Relaxed structures: P63/mmc Nb4AlC3(0001) on Pmc21 AlGaN2(100) [wurtzite (11-20)]

10 cells of Nb4AlC3(0001) on 3 of AlGaN2(100), with [1-100] along [010]; the film is strained by +0.1% and −2.6% in the plane and +1.2% along its normal. The learned potential PET-MAD placed the film on the substrate, for up to three pairs of terminations. DFT then relaxed up to 6 Å on each side of the interface, with the rest of the substrate held and the rest of the film rigid, and the same atoms of each slab alone.

The interface (46 Al, 30 C, 36 Ga, 72 N and 40 Nb atoms), relaxed in r2SCAN+rVV10:
224
Lattice="0 5.4351 0 -15.2632 0 0 0 0 43.2" pbc="T T F"
N -12.029 1.844 6.978
N -6.941 1.844 6.978
N -1.853 1.844 6.978
N -14.574 3.591 6.978
N -9.486 3.591 6.978
N -4.398 3.591 6.978
Al -10.269 1.993 7.19
Al -5.181 1.993 7.19
Al -0.094 1.993 7.19
Al -12.814 3.441 7.193
Al -7.726 3.441 7.193
Al -2.639 3.441 7.193
N -14.666 0.937 8.546
Ga -12.71 0.9 8.495
N -9.578 0.937 8.546
Ga -7.622 0.9 8.495
N -4.49 0.937 8.546
Ga -2.534 0.9 8.495
Ga -15.253 4.534 8.496
N -12.123 4.497 8.548
Ga -10.166 4.534 8.496
N -7.035 4.497 8.548
Ga -5.078 4.534 8.496
N -1.947 4.497 8.548
Al -15.261 1.819 10.137
N -12.069 1.841 10.112
Al -10.173 1.819 10.137
N -6.981 1.841 10.112
Al -5.085 1.819 10.137
N -1.893 1.841 10.112
N -14.613 3.593 10.112
Al -12.718 3.615 10.138
N -9.526 3.593 10.112
Al -7.63 3.615 10.138
N -4.438 3.593 10.112
Al -2.542 3.615 10.138
N -14.675 0.94 11.69
Ga -12.716 0.913 11.686
N -9.587 0.94 11.69
Ga -7.629 0.913 11.686
N -4.5 0.94 11.69
Ga -2.541 0.913 11.686
Ga -15.26 4.521 11.686
N -12.131 4.494 11.69
Ga -10.172 4.521 11.686
N -7.043 4.494 11.69
Ga -5.084 4.521 11.686
N -1.956 4.494 11.69
Al -10.176 1.816 13.255
Al -5.088 1.816 13.255
Al 0 1.816 13.255
N -12.064 1.854 13.255
N -6.976 1.854 13.255
N -1.889 1.854 13.255
N -14.608 3.581 13.255
Al -12.72 3.619 13.255
N -9.52 3.581 13.255
Al -7.632 3.619 13.255
N -4.433 3.581 13.255
Al -2.544 3.619 13.255
N -14.683 0.944 14.826
Ga -12.722 0.915 14.826
N -9.595 0.944 14.826
Ga -7.634 0.915 14.826
N -4.507 0.944 14.826
Ga -2.546 0.915 14.826
N -12.139 4.491 14.826
Ga -10.178 4.52 14.826
N -7.051 4.491 14.826
Ga -5.09 4.52 14.826
N -1.963 4.491 14.826
Ga -0.002 4.52 14.826
Al -10.176 1.816 16.396
Al -5.088 1.816 16.396
Al 0 1.816 16.396
N -12.064 1.854 16.396
N -6.976 1.854 16.396
N -1.889 1.854 16.396
N -14.608 3.581 16.396
Al -12.72 3.619 16.396
N -9.52 3.581 16.396
Al -7.632 3.619 16.396
N -4.433 3.581 16.396
Al -2.544 3.619 16.396
N -14.683 0.944 17.967
Ga -12.722 0.915 17.967
N -9.595 0.944 17.967
Ga -7.634 0.915 17.967
N -4.507 0.944 17.967
Ga -2.546 0.915 17.967
N -12.139 4.491 17.967
Ga -10.178 4.52 17.967
N -7.051 4.491 17.967
Ga -5.09 4.52 17.967
N -1.963 4.491 17.967
Ga -0.002 4.52 17.967
N -12.072 1.838 19.546
Al -10.181 1.805 19.547
Al -0.001 1.811 19.547
N -6.973 1.864 19.517
N -1.89 1.858 19.528
N -14.612 3.581 19.539
N -9.535 3.574 19.528
Al -7.643 3.616 19.492
N -4.424 3.588 19.534
Al -2.537 3.626 19.54
Al -5.08 1.823 19.56
Al -12.722 3.612 19.566
N -7.02 4.545 20.985
N -14.692 0.922 21.125
Ga -12.743 0.891 21.101
N -9.592 0.913 21.118
Ga -7.635 0.931 21.076
Ga -2.534 0.94 21.105
Ga -10.206 4.51 21.095
Ga -5.077 4.541 21.084
N -1.974 4.518 21.105
Ga -0.011 4.499 21.117
N -4.494 0.959 21.17
N -12.149 4.469 21.18
Al -7.616 3.658 22.472
N -6.94 1.937 22.579
N -1.878 1.95 22.622
N -9.489 3.496 22.562
Al -15.247 1.784 22.725
N -12.06 1.822 22.651
Al -10.189 1.761 22.711
N -14.579 3.541 22.656
N -4.486 3.609 22.677
Al -2.587 3.702 22.707
Al -5.066 1.812 22.784
Al -12.695 3.598 22.822
N -7.304 4.737 23.976
Ga -12.655 0.908 24.205
Ga -2.44 1.078 24.219
Ga -7.617 1.236 24.22
Ga -5.423 4.249 24.235
Ga -9.371 4.343 24.247
Ga -0.044 4.406 24.191
N -1.978 4.658 24.165
N -14.663 0.892 24.314
N -9.656 0.939 24.329
N -4.573 1.205 24.61
N -12.302 4.323 24.575
Nb -10.859 5.19 26.172
Nb -9.236 2.245 26.274
Nb -6.012 2.247 26.3
Nb -0.032 2.237 26.275
Nb -12.265 2.521 26.33
Nb -7.615 4.94 26.341
Nb -1.659 4.938 26.337
Nb -13.747 5.101 26.266
Nb -3.213 2.255 26.386
Nb -4.608 5.123 26.448
C -9.166 0.456 27.432
C -10.714 3.312 27.428
C -0.114 0.473 27.467
C -12.274 0.594 27.519
C -7.678 3.172 27.459
C -1.571 3.178 27.484
C -13.83 3.271 27.454
C -6.166 0.491 27.55
C -3.071 0.53 27.593
C -4.645 3.256 27.59
Nb -10.701 1.444 28.756
Nb -7.68 1.431 28.783
Nb -1.573 1.437 28.817
Nb -13.811 1.456 28.764
Nb -6.181 4.127 28.824
Nb -3.091 4.134 28.829
Nb -12.266 4.154 28.83
Nb -9.243 4.157 28.763
Nb -0.03 4.155 28.779
Nb -4.642 1.428 28.876
C -9.213 2.346 30.15
C -12.261 2.362 30.137
C -13.786 5.074 30.147
C -10.738 5.073 30.139
C -6.17 2.338 30.175
C -3.104 2.337 30.178
C -0.047 2.347 30.163
C -7.696 5.058 30.164
C -4.638 5.053 30.177
C -1.569 5.056 30.174
Nb -12.265 0.544 31.494
Nb -9.212 0.544 31.494
Nb -6.159 0.544 31.494
Nb -3.107 0.544 31.494
Nb -0.054 0.544 31.494
Nb -13.791 3.261 31.494
Nb -10.738 3.261 31.494
Nb -7.686 3.261 31.494
Nb -4.633 3.261 31.494
Nb -1.58 3.261 31.494
C -13.791 1.457 32.804
C -10.738 1.457 32.804
C -7.685 1.457 32.804
C -4.633 1.457 32.804
C -1.58 1.457 32.804
C -12.264 4.175 32.804
C -9.212 4.175 32.804
C -6.159 4.175 32.804
C -3.106 4.175 32.804
C -0.054 4.175 32.804
Nb -12.265 2.373 33.997
Nb -9.212 2.373 33.997
Nb -6.159 2.373 33.997
Nb -3.107 2.373 33.997
Nb -0.054 2.373 33.997
Nb -13.791 5.091 33.997
Nb -10.738 5.091 33.997
Nb -7.686 5.091 33.997
Nb -4.633 5.091 33.997
Nb -1.58 5.091 33.997
Al -12.259 0.569 36.225
Al -9.207 0.569 36.225
Al -6.154 0.569 36.225
Al -3.101 0.569 36.225
Al -0.049 0.569 36.225
Al -13.786 3.287 36.225
Al -10.733 3.287 36.225
Al -7.68 3.287 36.225
Al -4.628 3.287 36.225
Al -1.575 3.287 36.225

The strained slab of P63/mmc Nb4AlC3(0001) alone (10 Al, 30 C and 40 Nb atoms), relaxed in r2SCAN+rVV10:
80
Lattice="0 5.4351 0 -15.2632 0 0 0 0 23.04" pbc="T T F"
Nb -12.26 2.327 6.59
Nb -9.207 2.327 6.59
Nb -6.154 2.327 6.59
Nb -3.102 2.327 6.59
Nb -0.049 2.327 6.59
Nb -13.786 5.045 6.59
Nb -10.733 5.045 6.59
Nb -7.681 5.045 6.59
Nb -4.628 5.045 6.59
Nb -1.575 5.045 6.59
C -12.26 0.522 7.731
C -9.207 0.523 7.73
C -6.154 0.523 7.73
C -3.102 0.523 7.731
C -0.049 0.522 7.731
C -13.786 3.241 7.73
C -10.733 3.24 7.731
C -7.681 3.24 7.731
C -4.628 3.24 7.731
C -1.576 3.24 7.731
Nb -13.786 1.434 9.061
Nb -10.733 1.433 9.061
Nb -7.681 1.432 9.061
Nb -4.628 1.433 9.061
Nb -1.575 1.433 9.061
Nb -12.26 4.15 9.061
Nb -9.207 4.151 9.061
Nb -6.154 4.152 9.061
Nb -3.102 4.151 9.061
Nb -0.049 4.151 9.061
C -12.26 2.353 10.414
C -9.207 2.353 10.413
C -6.154 2.353 10.413
C -3.102 2.353 10.413
C -0.049 2.353 10.414
C -13.786 5.071 10.413
C -10.733 5.07 10.414
C -7.681 5.07 10.414
C -4.628 5.07 10.414
C -1.575 5.07 10.414
Nb -12.26 0.552 11.747
Nb -9.207 0.552 11.747
Nb -6.154 0.552 11.747
Nb -3.102 0.552 11.747
Nb -0.049 0.552 11.747
Nb -13.786 3.27 11.747
Nb -10.733 3.27 11.747
Nb -7.681 3.27 11.747
Nb -4.628 3.27 11.747
Nb -1.575 3.27 11.747
C -13.786 1.466 13.056
C -10.733 1.466 13.056
C -7.681 1.466 13.056
C -4.628 1.466 13.056
C -1.575 1.466 13.056
C -12.259 4.183 13.056
C -9.207 4.183 13.056
C -6.154 4.183 13.056
C -3.102 4.183 13.056
C -0.049 4.183 13.056
Nb -12.26 2.382 14.249
Nb -9.207 2.382 14.249
Nb -6.154 2.382 14.249
Nb -3.102 2.382 14.249
Nb -0.049 2.382 14.249
Nb -13.786 5.099 14.249
Nb -10.733 5.099 14.249
Nb -7.681 5.099 14.249
Nb -4.628 5.099 14.249
Nb -1.575 5.099 14.249
Al -12.255 0.578 16.477
Al -9.202 0.578 16.477
Al -6.149 0.578 16.477
Al -3.096 0.578 16.477
Al -0.044 0.578 16.477
Al -13.781 3.295 16.477
Al -10.728 3.295 16.477
Al -7.676 3.295 16.477
Al -4.623 3.295 16.477
Al -1.57 3.295 16.477

The interface (46 Al, 30 C, 36 Ga, 72 N and 40 Nb atoms), relaxed in r2SCAN+rVV10:
224
Lattice="0 5.4351 0 -15.2632 0 0 0 0 43.2" pbc="T T F"
N -14.648 0.947 6.961
N -9.56 0.947 6.961
N -4.472 0.947 6.961
N -12.105 4.485 6.961
N -7.017 4.485 6.961
N -1.93 4.485 6.961
Ga -12.839 0.736 7.141
Ga -7.752 0.736 7.141
Ga -2.664 0.736 7.141
Ga -10.296 4.695 7.14
Ga -5.208 4.695 7.14
Ga -0.12 4.695 7.14
Al -15.259 1.836 8.469
N -12.06 1.845 8.493
Al -10.171 1.836 8.469
N -6.972 1.845 8.493
Al -5.084 1.836 8.469
N -1.884 1.845 8.493
N -14.607 3.588 8.494
Al -12.718 3.597 8.467
N -9.519 3.588 8.494
Al -7.631 3.597 8.467
N -4.431 3.588 8.494
Al -2.543 3.597 8.467
Ga -12.723 0.906 10.094
Ga -7.635 0.906 10.094
Ga -2.547 0.906 10.094
N -14.685 0.953 10.071
N -9.597 0.953 10.071
N -4.509 0.953 10.071
N -12.142 4.481 10.07
Ga -10.18 4.528 10.094
N -7.054 4.481 10.07
Ga -5.092 4.528 10.094
N -1.966 4.481 10.07
Ga -0.004 4.528 10.094
N -12.069 1.85 11.644
Al -10.177 1.818 11.645
N -6.981 1.85 11.644
Al -5.09 1.818 11.645
N -1.894 1.85 11.644
Al -0.002 1.818 11.645
N -14.614 3.585 11.644
Al -12.722 3.617 11.645
N -9.526 3.585 11.644
Al -7.634 3.617 11.645
N -4.438 3.585 11.644
Al -2.546 3.617 11.645
N -14.683 0.944 13.213
Ga -12.722 0.915 13.213
N -9.595 0.944 13.213
Ga -7.634 0.915 13.213
N -4.507 0.944 13.213
Ga -2.546 0.915 13.213
N -12.139 4.491 13.213
Ga -10.178 4.52 13.213
N -7.051 4.491 13.213
Ga -5.09 4.52 13.213
N -1.963 4.491 13.213
Ga -0.002 4.52 13.213
Al -10.176 1.816 14.784
Al -5.088 1.816 14.784
Al 0 1.816 14.784
N -12.064 1.854 14.784
N -6.976 1.854 14.784
N -1.889 1.854 14.784
N -14.608 3.581 14.784
Al -12.72 3.619 14.784
N -9.52 3.581 14.784
Al -7.632 3.619 14.784
N -4.433 3.581 14.784
Al -2.544 3.619 14.784
N -14.683 0.944 16.354
Ga -12.722 0.915 16.354
N -9.595 0.944 16.354
Ga -7.634 0.915 16.354
N -4.507 0.944 16.354
Ga -2.546 0.915 16.354
N -12.139 4.491 16.354
Ga -10.178 4.52 16.354
N -7.051 4.491 16.354
Ga -5.09 4.52 16.354
N -1.963 4.491 16.354
Ga -0.002 4.52 16.354
Al -10.176 1.816 17.925
Al -5.088 1.816 17.925
Al 0 1.816 17.925
N -12.064 1.854 17.925
N -6.976 1.854 17.925
N -1.889 1.854 17.925
N -14.608 3.581 17.925
Al -12.72 3.619 17.925
N -9.52 3.581 17.925
Al -7.632 3.619 17.925
N -4.433 3.581 17.925
Al -2.544 3.619 17.925
N -14.677 0.93 19.468
Ga -12.717 0.922 19.478
N -9.579 0.95 19.496
Ga -7.622 0.919 19.505
N -4.506 0.928 19.488
Ga -2.551 0.907 19.505
N -12.124 4.512 19.471
Ga -10.165 4.528 19.517
N -7.049 4.492 19.492
Ga -5.091 4.506 19.512
N -1.961 4.485 19.495
Ga -0.003 4.516 19.496
Al -0.011 1.809 21.012
N -12.045 1.895 21.004
Al -12.707 3.647 21.031
Al -10.163 1.834 21.055
Al -5.085 1.786 21.064
N -1.893 1.832 21.092
N -6.979 1.855 21.077
N -14.599 3.565 21.062
N -9.514 3.608 21.132
Al -7.615 3.631 21.072
N -4.439 3.558 21.092
Al -2.554 3.597 21.052
N -14.658 0.879 22.506
N -12.12 4.601 22.547
N -4.442 0.874 22.595
Ga -12.718 0.988 22.562
N -9.603 0.966 22.644
N -7.026 4.547 22.609
N -1.935 4.47 22.599
Ga -2.493 0.886 22.718
Ga -7.636 0.952 22.694
Ga -10.175 4.542 22.741
Ga -5.057 4.465 22.718
Ga -0.004 4.479 22.65
N -12.197 2.067 24.041
Al -15.055 1.726 24.061
Al -5.079 1.743 24.102
Al -10.379 1.813 24.123
N -6.909 1.964 24.133
Al -2.449 3.563 24.135
Al -7.59 3.655 24.143
Al -12.768 3.817 24.101
N -1.772 1.775 24.337
N -4.341 3.483 24.289
N -14.649 3.601 24.283
N -9.533 3.688 24.508
Nb -12.617 2.149 26.307
Nb -3.491 2.318 26.313
Nb -14.228 4.934 26.299
Nb -11.038 4.906 26.326
Nb -5.014 4.921 26.291
Nb -6.635 2.168 26.367
Nb -0.544 2.375 26.358
Nb -8.189 4.91 26.425
Nb -1.985 5.104 26.419
Nb -9.58 2.315 26.494
C -12.664 0.402 27.483
C -6.565 0.397 27.509
C -3.554 0.487 27.495
C -0.431 0.523 27.508
C -14.161 3.134 27.473
C -11.166 3.139 27.55
C -5.078 3.134 27.494
C -9.643 0.464 27.609
C -8.056 3.179 27.632
C -2.019 3.256 27.582
Nb -14.219 1.384 28.813
Nb -5.027 1.371 28.817
Nb -12.672 4.079 28.813
Nb -6.561 4.085 28.848
Nb -3.541 4.11 28.83
Nb -0.43 4.115 28.834
Nb -11.168 1.347 28.85
Nb -8.079 1.345 28.868
Nb -1.999 1.381 28.872
Nb -9.636 4.074 28.909
C -12.68 2.284 30.201
C -9.626 2.271 30.216
C -6.561 2.277 30.209
C -3.519 2.294 30.195
C -0.462 2.294 30.19
C -14.194 5.005 30.193
C -11.159 4.994 30.208
C -8.095 4.989 30.213
C -5.042 5.008 30.206
C -1.99 5.018 30.187
Nb -12.675 0.484 31.536
Nb -9.622 0.484 31.536
Nb -6.57 0.484 31.536
Nb -3.517 0.484 31.536
Nb -0.464 0.484 31.536
Nb -14.201 3.201 31.536
Nb -11.149 3.201 31.536
Nb -8.096 3.201 31.536
Nb -5.043 3.201 31.536
Nb -1.991 3.201 31.536
C -14.201 1.397 32.846
C -11.148 1.397 32.846
C -8.096 1.397 32.846
C -5.043 1.397 32.846
C -1.99 1.397 32.846
C -12.675 4.115 32.846
C -9.622 4.115 32.846
C -6.569 4.115 32.846
C -3.517 4.115 32.846
C -0.464 4.115 32.846
Nb -12.675 2.313 34.039
Nb -9.622 2.313 34.039
Nb -6.57 2.313 34.039
Nb -3.517 2.313 34.039
Nb -0.464 2.313 34.039
Nb -14.201 5.031 34.039
Nb -11.149 5.031 34.039
Nb -8.096 5.031 34.039
Nb -5.043 5.031 34.039
Nb -1.991 5.031 34.039
Al -12.67 0.509 36.267
Al -9.617 0.509 36.267
Al -6.564 0.509 36.267
Al -3.512 0.509 36.267
Al -0.459 0.509 36.267
Al -14.196 3.226 36.267
Al -11.143 3.226 36.267
Al -8.091 3.226 36.267
Al -5.038 3.226 36.267
Al -1.985 3.226 36.267

The interface (46 Al, 30 C, 36 Ga, 72 N and 40 Nb atoms), relaxed in r2SCAN+rVV10:
224
Lattice="0 5.4351 0 -15.2632 0 0 0 0 43.2" pbc="T T F"
N -12.029 1.844 7.018
N -6.941 1.844 7.018
N -1.853 1.844 7.018
N -14.574 3.591 7.019
N -9.486 3.591 7.019
N -4.398 3.591 7.019
Al -10.269 1.993 7.23
Al -5.181 1.993 7.23
Al -0.094 1.993 7.23
Al -12.814 3.441 7.233
Al -7.726 3.441 7.233
Al -2.639 3.441 7.233
Ga -12.71 0.9 8.535
Ga -7.622 0.9 8.535
Ga -2.534 0.9 8.535
Ga -15.253 4.534 8.536
Ga -10.166 4.534 8.536
Ga -5.078 4.534 8.536
N -14.666 0.937 8.586
N -9.578 0.937 8.586
N -4.49 0.937 8.586
N -12.123 4.497 8.588
N -7.035 4.497 8.588
N -1.947 4.497 8.588
Al -15.261 1.819 10.177
N -12.069 1.841 10.152
Al -10.173 1.819 10.177
N -6.981 1.841 10.152
Al -5.085 1.819 10.177
N -1.893 1.841 10.152
N -14.613 3.593 10.152
Al -12.718 3.615 10.178
N -9.526 3.593 10.152
Al -7.63 3.615 10.178
N -4.438 3.593 10.152
Al -2.542 3.615 10.178
N -14.675 0.94 11.73
Ga -12.716 0.913 11.727
N -9.587 0.94 11.73
Ga -7.629 0.913 11.727
N -4.5 0.94 11.73
Ga -2.541 0.913 11.727
Ga -15.26 4.521 11.727
N -12.131 4.494 11.73
Ga -10.172 4.521 11.727
N -7.043 4.494 11.73
Ga -5.084 4.521 11.727
N -1.956 4.494 11.73
Al -10.176 1.816 13.295
Al -5.088 1.816 13.295
Al 0 1.816 13.295
N -12.064 1.854 13.295
N -6.976 1.854 13.295
N -1.889 1.854 13.295
N -14.608 3.581 13.295
Al -12.72 3.619 13.295
N -9.52 3.581 13.295
Al -7.632 3.619 13.295
N -4.433 3.581 13.295
Al -2.544 3.619 13.295
N -14.683 0.944 14.866
Ga -12.722 0.915 14.866
N -9.595 0.944 14.866
Ga -7.634 0.915 14.866
N -4.507 0.944 14.866
Ga -2.546 0.915 14.866
N -12.139 4.491 14.866
Ga -10.178 4.52 14.866
N -7.051 4.491 14.866
Ga -5.09 4.52 14.866
N -1.963 4.491 14.866
Ga -0.002 4.52 14.866
Al -10.176 1.816 16.437
Al -5.088 1.816 16.437
Al 0 1.816 16.437
N -12.064 1.854 16.437
N -6.976 1.854 16.437
N -1.889 1.854 16.437
N -14.608 3.581 16.437
Al -12.72 3.619 16.437
N -9.52 3.581 16.437
Al -7.632 3.619 16.437
N -4.433 3.581 16.437
Al -2.544 3.619 16.437
N -14.683 0.944 18.007
Ga -12.722 0.915 18.007
N -9.595 0.944 18.007
Ga -7.634 0.915 18.007
N -4.507 0.944 18.007
Ga -2.546 0.915 18.007
N -12.139 4.491 18.007
Ga -10.178 4.52 18.007
N -7.051 4.491 18.007
Ga -5.09 4.52 18.007
N -1.963 4.491 18.007
Ga -0.002 4.52 18.007
N -12.063 1.847 19.575
Al -10.174 1.813 19.585
Al -5.087 1.824 19.58
N -1.894 1.843 19.58
Al -0.004 1.817 19.569
N -6.98 1.855 19.568
N -14.611 3.583 19.568
Al -12.72 3.614 19.585
N -9.522 3.583 19.577
Al -7.63 3.621 19.577
N -4.435 3.592 19.575
Al -2.544 3.613 19.588
N -14.681 0.935 21.125
Ga -12.73 0.905 21.135
Ga -7.629 0.924 21.14
Ga -2.558 0.892 21.144
Ga -10.186 4.523 21.129
N -7.051 4.509 21.14
Ga -5.094 4.541 21.136
Ga -0.005 4.522 21.135
N -9.593 0.939 21.171
N -4.506 0.957 21.153
N -12.133 4.486 21.165
N -1.964 4.471 21.178
N -12.081 1.838 22.696
Al -10.204 1.806 22.745
Al -5.046 1.848 22.746
N -1.895 1.824 22.703
Al -0.017 1.822 22.676
N -6.94 1.887 22.666
N -14.58 3.57 22.665
N -9.514 3.551 22.689
Al -7.627 3.632 22.71
N -4.448 3.626 22.704
Al -12.697 3.609 22.762
Al -2.562 3.583 22.758
N -14.802 0.933 24.226
Ga -10.093 4.543 24.19
Ga -2.394 0.83 24.302
Ga -12.78 0.956 24.271
N -9.585 0.963 24.316
Ga -7.581 1.043 24.261
N -4.369 0.973 24.272
Ga -15.203 4.432 24.259
N -12.035 4.504 24.313
Ga -5.134 4.545 24.265
N -7.183 4.552 24.276
N -1.941 4.35 24.365
Al -0.119 1.348 26.026
Al -4.175 1.406 26.127
Al -2.108 3.559 26.117
Al -7.762 4.205 26.102
Al -9.725 1.218 26.197
Al -11.793 4.329 26.219
Al -6.877 1.602 26.492
Al -12.534 1.656 26.518
Al -14.467 3.978 26.497
Al -4.983 4.021 26.547
Nb -9.747 3.201 28.434
Nb -14.319 0.477 28.519
Nb -5.175 0.482 28.538
Nb -2.116 0.459 28.472
Nb -11.256 0.479 28.557
Nb -8.226 0.471 28.551
Nb -12.804 3.226 28.594
Nb -6.692 3.22 28.587
Nb -3.611 3.16 28.575
Nb -0.607 3.159 28.571
C -2.111 2.218 29.75
C -11.246 2.295 29.744
C -8.245 2.287 29.735
C -9.743 4.97 29.733
C -3.619 4.992 29.733
C -0.605 4.989 29.723
C -14.327 2.275 29.764
C -5.164 2.283 29.769
C -12.796 5.025 29.769
C -6.695 5.017 29.769
Nb -9.743 1.373 31.046
Nb -3.636 1.355 31.049
Nb -0.589 1.352 31.046
Nb -11.264 4.087 31.049
Nb -8.225 4.085 31.047
Nb -2.111 4.078 31.049
Nb -12.795 1.373 31.061
Nb -6.697 1.371 31.062
Nb -14.333 4.09 31.06
Nb -5.158 4.089 31.062
C -14.324 0.448 32.401
C -11.271 0.448 32.401
C -8.219 0.448 32.401
C -5.166 0.448 32.401
C -2.113 0.448 32.401
C -12.797 3.166 32.401
C -9.745 3.166 32.401
C -6.692 3.166 32.401
C -3.639 3.166 32.401
C -0.587 3.166 32.401
Nb -14.323 2.25 33.711
Nb -11.271 2.25 33.711
Nb -8.218 2.25 33.711
Nb -5.165 2.25 33.711
Nb -2.113 2.25 33.711
Nb -12.797 4.968 33.711
Nb -9.744 4.968 33.711
Nb -6.692 4.968 33.711
Nb -3.639 4.968 33.711
Nb -0.586 4.968 33.711
C -12.798 1.338 35.101
C -9.745 1.338 35.101
C -6.692 1.338 35.101
C -3.64 1.338 35.101
C -0.587 1.338 35.101
C -14.324 4.055 35.101
C -11.271 4.055 35.101
C -8.219 4.055 35.101
C -5.166 4.055 35.101
C -2.113 4.055 35.101
Nb -14.323 0.423 36.221
Nb -11.271 0.423 36.221
Nb -8.218 0.423 36.221
Nb -5.165 0.423 36.221
Nb -2.113 0.423 36.221
Nb -12.797 3.14 36.221
Nb -9.744 3.14 36.221
Nb -6.691 3.14 36.221
Nb -3.639 3.14 36.221
Nb -0.586 3.14 36.221

The strained slab of P63/mmc Nb4AlC3(0001) alone (10 Al, 30 C and 40 Nb atoms), relaxed in r2SCAN+rVV10:
80
Lattice="0 5.4351 0 -15.2632 0 0 0 0 23.04" pbc="T T F"
Al -12.814 1.344 6.536
Al -9.761 1.344 6.536
Al -6.708 1.344 6.536
Al -3.656 1.345 6.536
Al -0.603 1.345 6.536
Al -14.34 4.061 6.536
Al -11.287 4.062 6.536
Al -8.235 4.062 6.536
Al -5.182 4.061 6.536
Al -2.129 4.061 6.536
Nb -14.34 0.429 8.796
Nb -11.288 0.429 8.796
Nb -8.235 0.429 8.796
Nb -5.182 0.429 8.796
Nb -2.13 0.429 8.796
Nb -12.814 3.146 8.796
Nb -9.761 3.146 8.796
Nb -6.709 3.146 8.796
Nb -3.656 3.146 8.796
Nb -0.604 3.146 8.796
C -14.34 2.232 10.008
C -11.288 2.232 10.007
C -8.235 2.232 10.008
C -5.183 2.232 10.008
C -2.13 2.232 10.008
C -12.814 4.95 10.007
C -9.761 4.95 10.007
C -6.709 4.95 10.007
C -0.604 4.95 10.007
C -3.656 4.95 10.007
Nb -12.814 1.319 11.312
Nb -9.761 1.319 11.312
Nb -6.709 1.318 11.312
Nb -3.656 1.318 11.312
Nb -0.604 1.319 11.312
Nb -14.34 4.036 11.312
Nb -11.288 4.036 11.312
Nb -8.235 4.037 11.312
Nb -5.183 4.036 11.312
Nb -2.13 4.036 11.312
C -14.341 0.402 12.658
C -11.288 0.402 12.658
C -8.235 0.402 12.658
C -5.183 0.402 12.658
C -2.13 0.402 12.658
C -12.814 3.12 12.658
C -9.761 3.12 12.658
C -6.709 3.12 12.658
C -3.656 3.12 12.658
C -0.604 3.12 12.658
Nb -14.34 2.204 13.968
Nb -11.287 2.204 13.968
Nb -8.235 2.204 13.968
Nb -5.182 2.204 13.968
Nb -2.129 2.204 13.968
Nb -12.814 4.922 13.968
Nb -9.761 4.922 13.968
Nb -6.708 4.922 13.968
Nb -3.656 4.922 13.968
Nb -0.603 4.922 13.968
C -12.814 1.292 15.357
C -9.762 1.292 15.357
C -6.709 1.292 15.357
C -3.656 1.292 15.357
C -0.604 1.292 15.357
C -14.341 4.01 15.357
C -11.288 4.01 15.357
C -8.235 4.01 15.357
C -5.183 4.01 15.357
C -2.13 4.01 15.357
Nb -14.34 0.377 16.478
Nb -11.287 0.377 16.478
Nb -8.235 0.377 16.478
Nb -5.182 0.377 16.478
Nb -2.129 0.377 16.478
Nb -12.813 3.095 16.478
Nb -9.761 3.095 16.478
Nb -6.708 3.095 16.478
Nb -3.656 3.095 16.478
Nb -0.603 3.095 16.478
